Relaxed surfaces of Hg2Na5 (Ibam)

Miller indices refer to the conventional cell with roughly a = 15.4 Å, b = 7.9 Å, c = 6.8 Å. A slab's termination, or an adsorbate's site, needn't be the most stable one. Unless it was free, the lattice is the bulk crystal's, which may come from another functional.

A (211) slab (8 Hg and 20 Na atoms), relaxed in RPBE with the first 10 atoms held:
28
Lattice="9.5433 0 0 1.0735 10.8249 0 0 0 23.5482" pbc="T T F"
Na 7.261 4.562 10.505
Na 2.996 7.245 10.668
Na 8.274 9.927 10.832
Na 4.692 10.425 10.985
Na 9.722 2.2 11.715
Na 3.457 3.851 11.833
Na 9.561 6.452 12.564
Na 5.979 6.949 12.716
Na 1.714 9.632 12.88
Na 5.919 1.489 13.044
Na 6.372 10.262 7.733
Na 8.309 1.816 8.305
Na 4.449 4.803 8.361
Na 2.451 1.825 8.525
Na 9.312 7.425 8.649
Hg 6.115 7.506 9.486
Hg 1.699 10.1 9.522
Hg 1.062 4.599 9.582
Hg 5.473 1.964 9.845
Hg 7.707 4.087 13.703
Hg 2.574 1.452 13.967
Hg 3.011 6.776 14.026
Hg 8.138 9.37 14.062
Na 4.942 9.451 14.899
Na 1.186 4.227 15.023
Na 8.73 1.249 15.187
Na 4.871 4.235 15.244
Na 7.881 6.614 15.816

A (211) slab (8 Hg and 20 Na atoms), relaxed in RPBE with the first 17 atoms held:
28
Lattice="9.5433 0 0 1.0735 10.8249 0 0 0 23.5482" pbc="T T F"
Na 6.372 10.262 6.483
Na 8.309 1.816 7.055
Na 4.449 4.803 7.111
Na 2.451 1.825 7.275
Na 9.312 7.425 7.399
Hg 6.115 7.506 8.236
Hg 1.062 4.599 8.332
Hg 1.699 10.1 8.272
Hg 5.473 1.964 8.595
Na 7.261 4.562 9.255
Na 2.996 7.245 9.418
Na 8.274 9.927 9.582
Na 4.692 10.425 9.735
Na 9.722 2.2 10.465
Na 3.457 3.851 10.583
Na 9.561 6.452 11.314
Na 5.979 6.949 11.466
Na 5.855 1.514 11.834
Na 1.729 9.642 11.896
Hg 7.693 4.102 12.447
Hg 2.574 1.459 12.754
Hg 3.025 6.751 12.78
Hg 8.112 9.394 12.81
Na 4.965 9.44 13.703
Na 1.179 4.229 13.777
Na 8.639 1.317 14
Na 4.878 4.255 14.029
Na 7.897 6.632 14.564

A (211) slab with N added as an adsorbate (8 Hg, 1 N and 20 Na atoms), relaxed in RPBE with the first 17 atoms held:
29
Lattice="9.5433 0 0 1.0735 10.8249 0 0 0 23.5482" pbc="T T F"
Na 6.372 10.262 6.483
Na 8.309 1.816 7.055
Na 4.449 4.803 7.111
Na 2.451 1.825 7.275
Na 9.312 7.425 7.399
Hg 6.115 7.506 8.236
Hg 1.062 4.599 8.332
Hg 1.699 10.1 8.272
Hg 5.473 1.964 8.595
Na 7.261 4.562 9.255
Na 2.996 7.245 9.418
Na 8.274 9.927 9.582
Na 4.692 10.425 9.735
Na 9.722 2.2 10.465
Na 3.457 3.851 10.583
Na 9.561 6.452 11.314
Na 5.979 6.949 11.466
N 3.904 8.293 11.462
Na 1.928 9.611 11.738
Na 5.946 1.6 11.797
Hg 7.711 4.151 12.507
Hg 3.13 6.635 12.729
Hg 2.603 1.719 12.926
Hg 8.265 9.5 12.884
Na 4.979 9.528 13.189
Na 8.805 1.413 13.934
Na 1.197 4.469 13.873
Na 4.854 4.225 14.027
Na 7.876 6.703 14.582

A (112) slab (12 Hg and 30 Na atoms), relaxed in RPBE:
42
Lattice="9.5433 0 0 -0.293 15.1595 0 0 0 23.3947" pbc="T T F"
Hg 8.637 12.291 7.675
Na 1.048 5.907 7.834
Na 5.561 13.298 7.805
Na 4.88 4.602 8.188
Na 8.778 0.41 8.343
Hg 7.386 6.836 8.34
Na 4.094 8.039 8.407
Na 1.927 13.524 8.615
Hg 5.707 1.425 8.881
Na 0.849 9.815 8.915
Na 2.399 2.216 9.085
Na 6.931 9.912 9.306
Na 8.07 3.812 9.572
Hg 3.901 11.158 9.678
Hg 2.744 5.57 10.522
Na 4.414 14.293 10.968
Na 9.315 6.762 11.135
Na 8.151 12.953 11.078
Hg 1.318 0.077 11.321
Na 5.678 6.761 11.569
Na 7.615 1.152 11.742
Na 2.708 8.774 11.653
Na 4.646 3.165 11.826
Hg 9.006 9.849 12.073
Na 1.009 3.164 12.26
Na 1.88 12.133 12.316
Na 5.616 10.793 12.426
Hg 7.579 4.356 12.873
Hg 6.13 13.928 13.717
Na 2.254 6.113 13.823
Na 3.393 0.014 14.089
Na 7.924 7.71 14.309
Na 9.475 0.111 14.48
Hg 4.617 8.501 14.514
Na 8.104 11.561 14.78
Na 6.23 1.886 14.988
Hg 2.938 3.09 15.054
Na 1.546 9.516 15.051
Na 5.443 5.324 15.207
Na 9.276 4.019 15.56
Na 4.47 11.787 15.59
Hg 1.393 12.794 15.72

A (112) slab with N added as an adsorbate (12 Hg, 1 N and 30 Na atoms), relaxed in RPBE with the first 27 atoms held:
43
Lattice="9.5433 0 0 -0.293 15.1595 0 0 0 23.3947" pbc="T T F"
Hg 8.637 12.291 6.425
Na 1.048 5.907 6.584
Na 5.561 13.298 6.555
Na 4.88 4.602 6.938
Na 8.778 0.41 7.093
Hg 7.386 6.836 7.09
Na 4.094 8.039 7.157
Na 1.927 13.524 7.365
Hg 5.707 1.425 7.631
Na 0.849 9.815 7.665
Na 2.399 2.216 7.835
Na 6.931 9.912 8.056
Na 8.07 3.812 8.322
Hg 3.901 11.158 8.428
Hg 2.744 5.57 9.272
Na 4.414 14.293 9.718
Na 8.151 12.953 9.828
Na 9.315 6.762 9.885
Hg 1.318 0.077 10.071
Na 5.678 6.761 10.319
Na 2.708 8.774 10.403
Na 7.615 1.152 10.492
Na 4.646 3.165 10.576
Hg 9.006 9.849 10.823
Na 1.009 3.164 11.01
Na 1.88 12.133 11.066
Na 5.616 10.793 11.176
Hg 7.61 4.278 11.564
Na 2.816 6.224 12.467
N 4.977 7.306 12.543
Hg 6.072 14.024 12.463
Na 3.39 0.105 12.8
Na 7.309 7.957 12.873
Na 9.497 0.298 13.228
Na 8.096 11.773 13.419
Hg 4.26 9.069 13.553
Na 6.284 1.975 13.764
Hg 2.943 3.159 13.847
Na 1.207 9.571 13.831
Na 5.549 5.461 13.886
Na 9.392 4.449 14.192
Na 4.394 11.994 14.449
Hg 1.342 12.915 14.578

A (112) slab with N added as an adsorbate (12 Hg, 1 N and 30 Na atoms), relaxed in RPBE with the first 27 atoms held:
43
Lattice="9.5433 0 0 -0.293 15.1595 0 0 0 23.3947" pbc="T T F"
Hg 8.637 12.291 6.425
Na 1.048 5.907 6.584
Na 5.561 13.298 6.555
Na 4.88 4.602 6.938
Na 8.778 0.41 7.093
Hg 7.386 6.836 7.09
Na 4.094 8.039 7.157
Na 1.927 13.524 7.365
Hg 5.707 1.425 7.631
Na 0.849 9.815 7.665
Na 2.399 2.216 7.835
Na 6.931 9.912 8.056
Na 8.07 3.812 8.322
Hg 3.901 11.158 8.428
Hg 2.744 5.57 9.272
Na 4.414 14.293 9.718
Na 8.151 12.953 9.828
Na 9.315 6.762 9.885
Hg 1.318 0.077 10.071
Na 5.678 6.761 10.319
Na 2.708 8.774 10.403
Na 7.615 1.152 10.492
Na 4.646 3.165 10.576
Hg 9.006 9.849 10.823
Na 1.009 3.164 11.01
Na 1.88 12.133 11.066
Na 5.616 10.793 11.176
Hg 7.57 4.459 11.551
Na 2.369 6.118 12.51
Hg 6.21 13.978 12.532
Na 3.546 0.074 12.905
Na 0.021 0.132 13.203
Hg 4.612 8.54 13.227
Na 7.893 7.137 13.363
Na 8.063 11.443 13.556
Hg 2.97 3.078 13.704
N 7.344 4.763 13.725
Na 6.462 2.496 13.835
Na 1.484 9.465 13.762
Na 4.429 11.787 14.305
Na 5.242 5.491 14.376
Na 9.441 4.172 14.481
Hg 1.366 12.818 14.466

A (112) slab with N added as an adsorbate (12 Hg, 1 N and 30 Na atoms), relaxed in RPBE with the first 27 atoms held:
43
Lattice="9.5433 0 0 -0.293 15.1595 0 0 0 23.3947" pbc="T T F"
Hg 8.637 12.291 6.425
Na 1.048 5.907 6.584
Na 5.561 13.298 6.555
Na 4.88 4.602 6.938
Na 8.778 0.41 7.093
Hg 7.386 6.836 7.09
Na 4.094 8.039 7.157
Na 1.927 13.524 7.365
Hg 5.707 1.425 7.631
Na 0.849 9.815 7.665
Na 2.399 2.216 7.835
Na 6.931 9.912 8.056
Na 8.07 3.812 8.322
Hg 3.901 11.158 8.428
Hg 2.744 5.57 9.272
Na 4.414 14.293 9.718
Na 8.151 12.953 9.828
Na 9.315 6.762 9.885
Hg 1.318 0.077 10.071
Na 5.678 6.761 10.319
Na 2.708 8.774 10.403
Na 7.615 1.152 10.492
Na 4.646 3.165 10.576
Hg 9.006 9.849 10.823
Na 1.009 3.164 11.01
Na 1.88 12.133 11.066
Na 5.616 10.793 11.176
Hg 7.564 4.403 11.673
N 3.49 10.201 12.299
Hg 6.122 14.062 12.518
Na 2.188 6.11 12.561
Na 3.365 0.162 12.765
Na 7.854 7.777 13.097
Hg 4.57 8.415 13.074
Na 9.46 0.291 13.232
Na 1.504 9.68 13.485
Na 8.128 11.719 13.489
Na 6.218 1.985 13.781
Hg 2.967 3.176 13.852
Na 4.204 11.822 13.857
Na 5.379 5.497 13.956
Na 9.306 4.106 14.351
Hg 1.312 13.033 14.718

A (112) slab (12 Hg and 30 Na atoms), relaxed in RPBE with the first 27 atoms held:
42
Lattice="9.5433 0 0 -0.293 15.1595 0 0 0 23.3947" pbc="T T F"
Hg 8.637 12.291 6.425
Na 1.048 5.907 6.584
Na 5.561 13.298 6.555
Na 4.88 4.602 6.938
Na 8.778 0.41 7.093
Hg 7.386 6.836 7.09
Na 4.094 8.039 7.157
Na 1.927 13.524 7.365
Hg 5.707 1.425 7.631
Na 0.849 9.815 7.665
Na 2.399 2.216 7.835
Na 6.931 9.912 8.056
Na 8.07 3.812 8.322
Hg 3.901 11.158 8.428
Hg 2.744 5.57 9.272
Na 4.414 14.293 9.718
Na 8.151 12.953 9.828
Na 9.315 6.762 9.885
Hg 1.318 0.077 10.071
Na 5.678 6.761 10.319
Na 2.708 8.774 10.403
Na 7.615 1.152 10.492
Na 4.646 3.165 10.576
Hg 9.006 9.849 10.823
Na 1.009 3.164 11.01
Na 1.88 12.133 11.066
Na 5.616 10.793 11.176
Hg 7.566 4.38 11.626
Hg 6.134 13.929 12.465
Na 2.298 6.124 12.577
Na 3.4 0.047 12.816
Na 7.926 7.727 13.068
Na 9.494 0.125 13.232
Hg 4.629 8.527 13.29
Na 8.135 11.586 13.512
Na 6.241 1.894 13.754
Hg 2.963 3.106 13.829
Na 1.553 9.534 13.8
Na 5.466 5.359 14.017
Na 9.284 4.123 14.324
Na 4.489 11.792 14.346
Hg 1.436 12.829 14.453
